Relaxed structures: CdTe/MgS0.125Te0.875 on CdTe(110)

Each layer is strained to the substrate's lattice, and an alloy is one quasirandom cell.

A superlattice of the two layers (Cd32Mg32S4Te60), relaxed in r2SCAN:
128
Lattice="9.232 0 0 0 13.056 0 0 0 35.9758" pbc="T T T"
Cd 0.003 0.002 1.076
Cd 4.612 0.007 1.131
Te 2.309 4.883 1.074
Cd 4.61 6.543 1.141
Te 2.31 11.405 1.129
Te 6.92 11.396 1.073
Te 6.921 4.895 1.16
Cd 0.005 6.529 1.166
Te 9.23 1.613 3.416
Cd 2.306 3.255 3.407
Cd 6.924 9.813 3.433
Te 4.618 1.622 3.454
Cd 6.925 3.259 3.459
Te 4.618 8.168 3.454
Te 9.229 8.169 3.465
Cd 2.307 9.799 3.458
Te 2.307 4.884 5.732
Cd 0 0.005 5.752
Cd 4.615 0 5.767
Te 6.925 4.891 5.768
Cd 0.001 6.525 5.765
Cd 4.615 6.525 5.759
Te 2.307 11.426 5.768
Te 6.925 11.426 5.757
Te 0.001 1.629 8.075
Te 4.615 1.633 8.075
Cd 2.307 3.268 8.063
Cd 6.925 3.263 8.078
Te 0.001 8.157 8.075
Te 4.615 8.155 8.074
Cd 2.307 9.792 8.077
Cd 6.924 9.793 8.071
Cd 0.001 0.008 10.4
Cd 4.616 0.002 10.385
Te 2.307 4.889 10.387
Te 6.925 4.893 10.388
Cd 0.001 6.526 10.385
Cd 4.615 6.526 10.389
Te 2.307 11.426 10.387
Te 6.925 11.424 10.386
Te 0.001 1.625 12.732
Te 4.615 1.633 12.695
Cd 2.307 3.268 12.711
Cd 6.925 3.263 12.698
Te 0.001 8.158 12.693
Te 4.615 8.159 12.702
Cd 2.308 9.793 12.696
Cd 6.925 9.793 12.699
Cd 4.616 0 15.002
Te 2.311 4.896 15.035
Te 6.922 4.905 15
Cd 0.002 6.536 15.008
Cd 4.615 6.549 15.03
Te 2.311 11.417 15.009
Te 6.923 11.418 15.016
Cd 0.002 13.051 15.056
Te 4.619 1.616 17.317
Cd 2.302 3.252 17.346
Cd 6.93 3.256 17.294
Te 9.23 8.161 17.325
Cd 2.304 9.812 17.339
Te 9.23 1.604 17.403
Te 4.62 8.154 17.375
Cd 6.931 9.828 17.359
Mg 0 6.491 19.543
Mg 4.613 0.004 19.593
Te 6.954 4.87 19.611
Mg 4.615 6.432 19.583
Te 2.268 11.54 19.603
Te 2.277 4.873 19.686
Te 6.972 11.534 19.652
Mg 0.019 0.182 19.813
Mg 2.308 9.764 21.742
S 0.036 1.715 21.824
Te 4.586 1.754 21.769
Mg 7.122 3.08 21.778
Te 0.029 8.129 21.786
Te 4.588 8.125 21.79
Mg 6.926 9.718 21.784
Mg 2.124 3.228 21.963
Mg 0.005 0.142 23.785
S 2.269 4.848 23.924
Te 6.946 4.905 23.891
Mg 0.191 6.322 23.934
Mg 4.403 6.282 23.904
Te 2.272 11.508 23.917
Te 6.962 11.508 23.925
Mg 4.614 13.049 23.922
Mg 2.295 3.398 25.966
Te 0.037 1.714 26.107
Te 4.572 1.723 26.107
Mg 6.926 3.245 26.11
Te 0.025 8.134 26.079
Te 4.588 8.117 26.076
Mg 2.295 9.791 26.129
Mg 6.936 9.752 26.106
Mg 4.605 0.019 28.332
Mg 4.615 6.448 28.328
Mg 0.002 6.494 28.318
Te 2.269 11.518 28.335
Te 6.966 11.507 28.332
Te 2.281 4.865 28.357
Te 6.952 4.865 28.366
Mg 0.022 0.185 28.485
S 0.034 1.708 30.505
Te 4.59 1.745 30.529
Mg 7.123 3.08 30.532
Te 4.592 8.133 30.539
Mg 6.926 9.737 30.519
Mg 2.309 9.771 30.505
Te 0.025 8.14 30.554
Mg 2.124 3.222 30.654
Mg 0.006 0.151 32.476
S 2.267 4.839 32.62
Mg 4.405 6.261 32.631
Te 6.949 4.894 32.656
Mg 0.192 6.311 32.684
Te 2.269 11.519 32.675
Te 6.967 11.519 32.665
Mg 4.616 13.051 32.688
Mg 2.301 3.408 34.674
Te 0.039 1.736 34.772
Te 0.028 8.135 34.813
Te 4.585 8.123 34.76
Mg 6.929 9.713 34.806
Te 4.574 1.744 34.857
Mg 6.926 3.25 34.89
Mg 2.302 9.766 34.858
